Relaxed structures from a DFT study of N on O's site next to N on O's site in Al2O3 (R-3c)

They can include metastable forms, forms that only their symmetry keeps from distorting, and reference structures, such as a clean host or a free molecule. Many lattices were held, and may come from another functional. Learned potentials proposed many of the starting structures, and made any amorphous part.

A supercell with the defect (32 Al, 2 N and 46 O atoms, charge +2, net moment 2 μB), relaxed in HSE06:
80
Lattice="4.7596 8.2438 0 9.5191 0 0 4.7596 -2.7479 -8.6642" pbc="T T T"
Al 14.194 0.133 -8.486
Al 16.671 4.143 -8.452
Al 9.568 0.019 -8.439
Al 11.873 4.117 -8.416
O 10.445 -1.381 -7.585
O 7.894 -0.152 -7.628
O 12.601 -0.091 -7.578
O 10.235 1.502 -7.572
O 15.006 1.56 -7.636
O 8.074 2.766 -7.605
O 12.811 2.762 -7.578
O 10.231 4.045 -7.562
O 15.028 4.015 -7.598
O 12.629 5.611 -7.612
O 17.398 5.617 -7.571
N 5.543 -0.969 -7.069
Al 7.164 1.398 -6.866
Al 11.884 1.387 -6.732
Al 14.355 5.451 -6.75
Al 9.424 5.399 -6.613
Al 9.505 2.703 -6.255
Al 14.262 2.727 -6.263
Al 7.328 -1.609 -6.246
Al 11.861 -1.371 -6.247
N 5.927 -0.289 -6.057
O 8.843 -1.513 -5.393
O 11.142 0.11 -5.405
O 8.492 1.286 -5.439
O 13.324 1.358 -5.42
O 6.404 2.53 -5.421
O 11.139 2.615 -5.399
O 8.773 4.162 -5.378
O 13.544 4.224 -5.43
O 10.978 5.443 -5.406
O 15.728 5.463 -5.419
O 3.908 -1.586 -5.317
Al 9.511 -0.011 -4.553
Al 7.118 4.113 -4.57
Al 11.902 4.084 -4.556
Al 4.596 -0.048 -4.532
Al 11.855 1.379 -4.089
Al 14.286 5.48 -4.072
Al 7.187 1.471 -4.004
Al 9.497 5.465 -4.021
O 8.014 -0.001 -3.303
O 5.504 1.219 -3.333
O 5.686 4.099 -3.265
O 12.631 5.378 -3.257
O 10.242 6.988 -3.285
O 3.265 0.015 -3.225
O 10.21 1.263 -3.24
O 12.618 2.847 -3.245
O 7.887 2.892 -3.222
O 10.45 4.115 -3.225
O 7.845 5.373 -3.217
O 14.996 6.991 -3.226
Al 4.767 2.737 -2.438
Al 9.534 2.759 -2.401
Al 7.129 6.868 -2.399
Al 11.905 6.866 -2.423
Al 4.792 -0.018 -1.933
Al 9.527 0.015 -1.898
Al 7.131 4.148 -1.912
Al 11.912 4.14 -1.92
O 6.429 -0.1 -1.099
O 4.105 1.487 -1.138
O 6.235 2.754 -1.094
O 4.042 4.009 -1.09
O 8.791 4.052 -1.096
O 6.399 5.637 -1.073
O 11.175 5.632 -1.106
O 8.587 6.897 -1.091
O 13.358 6.889 -1.095
O 1.636 -0.051 -1.018
O 8.811 1.508 -1.043
O 10.977 2.747 -1.047
Al 2.511 1.415 -0.359
Al 4.75 5.513 -0.254
Al 9.524 5.555 -0.255
Al 7.144 1.379 -0.233

A supercell with the defect (32 Al, 2 N and 46 O atoms, charge +2, net moment 2 μB), relaxed in PBEsol:
80
Lattice="4.7596 8.2438 0 9.5191 0 0 4.7596 -2.7479 -8.6642" pbc="T T T"
Al 14.197 0.125 -8.486
Al 9.566 0.016 -8.438
Al 11.872 4.115 -8.416
Al 16.67 4.14 -8.448
O 10.446 -1.38 -7.586
O 7.894 -0.156 -7.617
O 12.602 -0.094 -7.577
O 10.235 1.503 -7.573
O 15.004 1.56 -7.639
O 8.072 2.764 -7.601
O 12.812 2.76 -7.58
O 10.231 4.043 -7.562
O 15.026 4.013 -7.597
O 12.628 5.611 -7.614
O 17.397 5.619 -7.573
N 5.542 -0.973 -7.076
Al 7.156 1.392 -6.858
Al 14.349 5.453 -6.75
Al 11.884 1.388 -6.733
Al 9.432 5.411 -6.623
Al 9.503 2.705 -6.253
Al 14.264 2.731 -6.265
Al 7.325 -1.59 -6.245
Al 11.862 -1.371 -6.246
N 5.928 -0.267 -6.058
O 8.85 -1.512 -5.393
O 11.146 0.113 -5.406
O 8.494 1.286 -5.437
O 13.327 1.362 -5.42
O 6.404 2.531 -5.42
O 11.141 2.616 -5.399
O 8.778 4.167 -5.377
O 13.544 4.226 -5.43
O 10.978 5.453 -5.405
O 15.728 5.463 -5.42
O 3.91 -1.583 -5.318
Al 9.515 -0.01 -4.554
Al 7.119 4.112 -4.572
Al 11.903 4.088 -4.557
Al 4.607 -0.045 -4.536
Al 11.858 1.379 -4.085
Al 14.288 5.48 -4.071
Al 7.187 1.466 -4.005
Al 9.497 5.464 -4.025
O 8.016 -0.004 -3.302
O 5.502 1.219 -3.33
O 5.687 4.098 -3.264
O 12.631 5.376 -3.258
O 10.244 6.99 -3.287
O 3.268 0.017 -3.222
O 10.21 1.262 -3.241
O 12.618 2.847 -3.242
O 7.887 2.894 -3.223
O 10.453 4.114 -3.227
O 7.843 5.374 -3.219
O 14.996 6.992 -3.227
Al 4.768 2.736 -2.437
Al 9.533 2.758 -2.404
Al 7.128 6.869 -2.4
Al 11.904 6.863 -2.423
Al 4.789 -0.018 -1.932
Al 9.523 0.012 -1.9
Al 7.13 4.148 -1.912
Al 11.912 4.137 -1.918
O 6.429 -0.103 -1.1
O 4.103 1.488 -1.132
O 6.235 2.751 -1.095
O 4.043 4.005 -1.088
O 8.792 4.05 -1.1
O 6.398 5.635 -1.074
O 11.174 5.63 -1.106
O 8.584 6.897 -1.091
O 13.355 6.886 -1.094
O 1.632 -0.057 -1.018
O 8.811 1.506 -1.045
O 10.976 2.745 -1.045
Al 2.501 1.409 -0.347
Al 4.75 5.511 -0.253
Al 9.522 5.552 -0.258
Al 7.143 1.375 -0.236

A supercell with the defect (32 Al, 2 N and 46 O atoms, charge +2, net moment 2 μB), relaxed in RPBE:
80
Lattice="4.7596 8.2438 0 9.5191 0 0 4.7596 -2.7479 -8.6642" pbc="T T T"
Al 14.199 0.125 -8.485
Al 9.566 0.017 -8.439
Al 11.872 4.116 -8.415
Al 16.67 4.141 -8.449
O 10.442 -1.38 -7.586
O 7.897 -0.152 -7.617
O 12.605 -0.09 -7.577
O 10.238 1.5 -7.573
O 15.008 1.559 -7.639
O 8.069 2.766 -7.601
O 12.807 2.762 -7.58
O 10.233 4.049 -7.562
O 15.028 4.018 -7.597
O 12.63 5.609 -7.612
O 17.401 5.617 -7.574
N 5.544 -0.977 -7.077
Al 7.158 1.392 -6.858
Al 14.348 5.454 -6.75
Al 11.884 1.389 -6.733
Al 9.434 5.412 -6.623
Al 9.502 2.705 -6.253
Al 14.264 2.731 -6.265
Al 7.325 -1.591 -6.245
Al 11.861 -1.371 -6.247
N 5.932 -0.268 -6.052
O 8.846 -1.508 -5.393
O 11.143 0.11 -5.406
O 8.496 1.285 -5.439
O 13.331 1.362 -5.421
O 6.402 2.534 -5.421
O 11.138 2.62 -5.399
O 8.775 4.163 -5.378
O 13.542 4.223 -5.43
O 10.982 5.452 -5.404
O 15.732 5.462 -5.42
O 3.906 -1.58 -5.317
Al 9.514 -0.009 -4.554
Al 7.119 4.11 -4.573
Al 11.903 4.087 -4.557
Al 4.608 -0.045 -4.537
Al 11.858 1.378 -4.086
Al 14.288 5.48 -4.071
Al 7.186 1.465 -4.008
Al 9.497 5.463 -4.025
O 8.01 -0.006 -3.305
O 5.504 1.222 -3.333
O 5.683 4.097 -3.264
O 12.634 5.379 -3.258
O 10.248 6.987 -3.29
O 3.264 0.017 -3.222
O 10.211 1.265 -3.241
O 12.62 2.843 -3.242
O 7.888 2.888 -3.223
O 10.449 4.114 -3.226
O 7.845 5.376 -3.219
O 14.998 6.988 -3.226
Al 4.768 2.734 -2.438
Al 9.533 2.758 -2.402
Al 7.128 6.869 -2.4
Al 11.904 6.863 -2.424
Al 4.79 -0.018 -1.933
Al 9.524 0.012 -1.899
Al 7.13 4.147 -1.912
Al 11.912 4.136 -1.917
O 6.427 -0.099 -1.101
O 4.101 1.484 -1.132
O 6.239 2.751 -1.096
O 4.041 4.009 -1.088
O 8.79 4.053 -1.099
O 6.396 5.632 -1.074
O 11.172 5.627 -1.107
O 8.588 6.897 -1.091
O 13.359 6.886 -1.095
O 1.629 -0.052 -1.014
O 8.811 1.501 -1.043
O 10.98 2.744 -1.043
Al 2.502 1.409 -0.345
Al 4.75 5.511 -0.253
Al 9.522 5.553 -0.258
Al 7.143 1.376 -0.236

A supercell with the defect (32 Al, 2 N and 46 O atoms, charge +2, net moment 2 μB), relaxed in r2SCAN:
80
Lattice="4.7596 8.2438 0 9.5191 0 0 4.7596 -2.7479 -8.6642" pbc="T T T"
Al 14.197 0.13 -8.484
Al 16.67 4.142 -8.452
Al 9.568 0.018 -8.441
Al 11.873 4.116 -8.418
O 10.444 -1.38 -7.585
O 7.895 -0.151 -7.627
O 12.603 -0.091 -7.577
O 10.237 1.501 -7.573
O 15.007 1.561 -7.636
O 8.073 2.766 -7.604
O 12.81 2.762 -7.579
O 10.232 4.045 -7.562
O 15.027 4.017 -7.598
O 12.628 5.61 -7.612
O 17.397 5.616 -7.572
N 5.541 -0.975 -7.074
Al 7.163 1.398 -6.862
Al 11.884 1.388 -6.731
Al 14.351 5.453 -6.748
Al 9.426 5.403 -6.616
Al 9.505 2.705 -6.256
Al 14.263 2.729 -6.264
Al 7.324 -1.602 -6.248
Al 11.861 -1.371 -6.247
N 5.928 -0.281 -6.053
O 8.841 -1.512 -5.393
O 11.142 0.11 -5.405
O 8.495 1.288 -5.439
O 13.326 1.359 -5.421
O 6.403 2.533 -5.42
O 11.139 2.616 -5.399
O 8.773 4.163 -5.379
O 13.544 4.223 -5.429
O 10.979 5.445 -5.405
O 15.728 5.463 -5.419
O 3.907 -1.584 -5.318
Al 9.511 -0.012 -4.553
Al 7.118 4.113 -4.568
Al 11.902 4.085 -4.554
Al 4.6 -0.048 -4.535
Al 11.856 1.378 -4.089
Al 14.286 5.48 -4.073
Al 7.187 1.471 -4.005
Al 9.498 5.464 -4.025
O 8.013 -0.001 -3.302
O 5.504 1.221 -3.333
O 5.685 4.099 -3.264
O 12.632 5.378 -3.257
O 10.244 6.987 -3.286
O 3.265 0.014 -3.226
O 10.211 1.264 -3.24
O 12.619 2.846 -3.244
O 7.888 2.891 -3.221
O 10.449 4.114 -3.225
O 7.846 5.374 -3.218
O 14.996 6.99 -3.227
Al 4.768 2.737 -2.437
Al 9.534 2.758 -2.399
Al 7.129 6.868 -2.399
Al 11.905 6.865 -2.422
Al 4.792 -0.018 -1.936
Al 9.526 0.014 -1.9
Al 7.132 4.148 -1.913
Al 11.912 4.139 -1.921
O 6.428 -0.1 -1.1
O 4.104 1.486 -1.138
O 6.237 2.753 -1.094
O 4.042 4.009 -1.09
O 8.791 4.051 -1.095
O 6.398 5.635 -1.073
O 11.174 5.63 -1.106
O 8.588 6.897 -1.091
O 13.358 6.889 -1.094
O 1.635 -0.052 -1.02
O 8.811 1.506 -1.043
O 10.979 2.746 -1.046
Al 2.51 1.412 -0.355
Al 4.75 5.512 -0.252
Al 9.524 5.554 -0.254
Al 7.144 1.377 -0.232
